Relaxed crystal structures

RbCuO (Cmcm), relaxed in r2SCAN+U:
{"group": "Cmcm", "cell": {"a": 5.56, "b": 10.274, "c": 4.91}, "sites": [["Rb", "4c", 0, 0.3054, 0.25], ["Cu", "4a", 0, 0, 0], ["O", "4c", 0, 0.8676, 0.25]]}

PbCu2O2 (C2/c), relaxed in r2SCAN+U:
{"group": "C2/c", "cell": {"a": 8.844, "b": 8.316, "c": 6.036, "beta": 137.14}, "sites": [["Pb", "4e", 0, 0.1262, 0.25], ["Cu", "4b", 0, 0.5, 0], ["Cu", "4c", 0.25, 0.25, 0], ["O", "8f", 0.2109, 0.0674, 0.1327]]}

TlCuO (P41), relaxed in HSE06:
{"group": "P4_1", "cell": {"a": 8.351, "c": 3.742}, "sites": [["Tl", "4a", 0.5695, 0.2047, 0.87], ["Cu", "4a", 0.1877, 0.1, 0.0115], ["O", "4a", 0.2875, 0.9137, 0.8826]]}

TlCuO (C2/m), relaxed in r2SCAN+U:
{"group": "C2/m", "cell": {"a": 11.662, "b": 4.452, "c": 5.194, "beta": 113.57}, "sites": [["Tl", "4i", 0.308, 0, 0.3175], ["Cu", "2a", 0, 0, 0], ["Cu", "2c", 0, 0, 0.5], ["O", "4i", 0.1224, 0, 0.8626]]}

TlCuO (C2/c), relaxed in r2SCAN+U:
{"group": "C2/c", "cell": {"a": 11.236, "b": 5.141, "c": 9.514, "beta": 110.44}, "sites": [["Tl", "8f", 0.7124, 0.978, 0.1121], ["Cu", "4e", 0, 0.211, 0.25], ["Cu", "4a", 0, 0, 0], ["O", "8f", 0.888, 0.1943, 0.0567]]}

KCuO (Cmcm), relaxed in r2SCAN+U:
{"group": "Cmcm", "cell": {"a": 5.206, "b": 10.041, "c": 4.86}, "sites": [["K", "4c", 0, 0.2991, 0.25], ["Cu", "4a", 0, 0, 0], ["O", "4c", 0, 0.8633, 0.25]]}

CsCuO (I41/amd), relaxed in r2SCAN:
{"group": "I4_1/amd", "origin": 2, "cell": {"a": 5.287, "c": 23.206}, "sites": [["Cs", "4a", 0, 0.75, 0.125], ["Cs", "4b", 0, 0.25, 0.375], ["Cu", "8c", 0, 0, 0], ["O", "8e", 0, 0.25, 0.0545]]}

Pb3Cu8ZnO8 (P2), relaxed in r2SCAN+U:
{"group": "P2", "cell": {"a": 5.987, "b": 8.275, "c": 5.89, "beta": 92.8}, "sites": [["Zn", "1a", 0, 0.0494, 0], ["Pb", "1b", 0, 0.8812, 0.5], ["Pb", "1d", 0.5, 0.6238, 0.5], ["Pb", "1c", 0.5, 0.36, 0], ["Cu", "2e", 0.4747, 0.0106, 0.7627], ["Cu", "2e", 0.0006, 0.4946, 0.2435], ["Cu", "2e", 0.225, 0.2566, 0.5256], ["Cu", "2e", 0.7337, 0.7484, -0.0109], ["O", "2e", 0.1758, 0.0804, 0.7179], ["O", "2e", 0.7654, 0.935, 0.8145], ["O", "2e", 0.7117, 0.5621, 0.1632], ["O", "2e", 0.2875, 0.4273, 0.3324]]}

Rb2Cu2O3 (Ima2), relaxed in r2SCAN+U:
{"group": "Ima2", "cell": {"a": 5.371, "b": 23.319, "c": 4.936}, "sites": [["Rb", "4b", 0.75, 0.1594, 0.04], ["Rb", "4b", 0.25, 0.0931, 0.5008], ["Cu", "4b", 0.25, 0.249, 0.4693], ["Cu", "4b", 0.25, 0.9993, 1.0008], ["O", "4b", 0.25, 0.1929, 0.2159], ["O", "8c", 0.0017, 0.053, 1.0012]]}

BiCuO2 (C2/c), relaxed in r2SCAN+U:
{"group": "C2/c", "cell": {"a": 11.668, "b": 4.621, "c": 5.808, "beta": 112.9}, "sites": [["Bi", "4e", 0, 0.2122, 0.25], ["Cu", "4c", 0.25, 0.25, 0], ["O", "8f", 0.1098, 0.0916, 0.014]]}

Pb3Cu8ZnO8 (P2/c), relaxed in r2SCAN+U:
{"group": "P2/c", "cell": {"a": 5.944, "b": 16.659, "c": 5.87, "beta": 91.59}, "sites": [["Zn", "2e", 0, 0.0157, 0.25], ["Pb", "2f", 0.5, 0.1774, 0.25], ["Pb", "2f", 0.5, 0.6906, 0.25], ["Pb", "2e", 0, 0.565, 0.25], ["Cu", "2d", 0.5, 0, 0], ["Cu", "2b", 0.5, 0.5, 0], ["Cu", "4g", 0.0015, 0.244, 0.4947], ["Cu", "4g", 0.2362, 0.1262, 0.789], ["Cu", "4g", 0.749, 0.3724, 0.2497], ["O", "4g", 0.2007, 0.0387, 0.9888], ["O", "4g", 0.2875, 0.2106, 0.5887], ["O", "4g", 0.7127, 0.2775, 0.411], ["O", "4g", 0.2118, 0.5329, 0.9125]]}

Pb3Cu8ZnO8 (C2), relaxed in r2SCAN+U:
{"group": "C2", "cell": {"a": 8.61, "b": 8.334, "c": 8.162, "beta": 89.18}, "sites": [["Zn", "2a", 0, 0.0408, 0], ["Pb", "4c", 0.2511, 0.8704, 0.758], ["Pb", "2b", 0, 0.6291, 0.5], ["Cu", "4c", 0.3543, 0.0067, 0.125], ["Cu", "4c", 0.8763, 0.9964, 0.6177], ["Cu", "4c", 0.3435, 0.248, 0.8709], ["Cu", "4c", 0.8771, 0.2524, 0.3652], ["O", "4c", 0.2273, 0.075, 0.9513], ["O", "4c", 0.9748, 0.9122, 0.7992], ["O", "4c", 0.773, 0.0667, 0.4332], ["O", "4c", 0.4772, 0.9411, 0.2982]]}
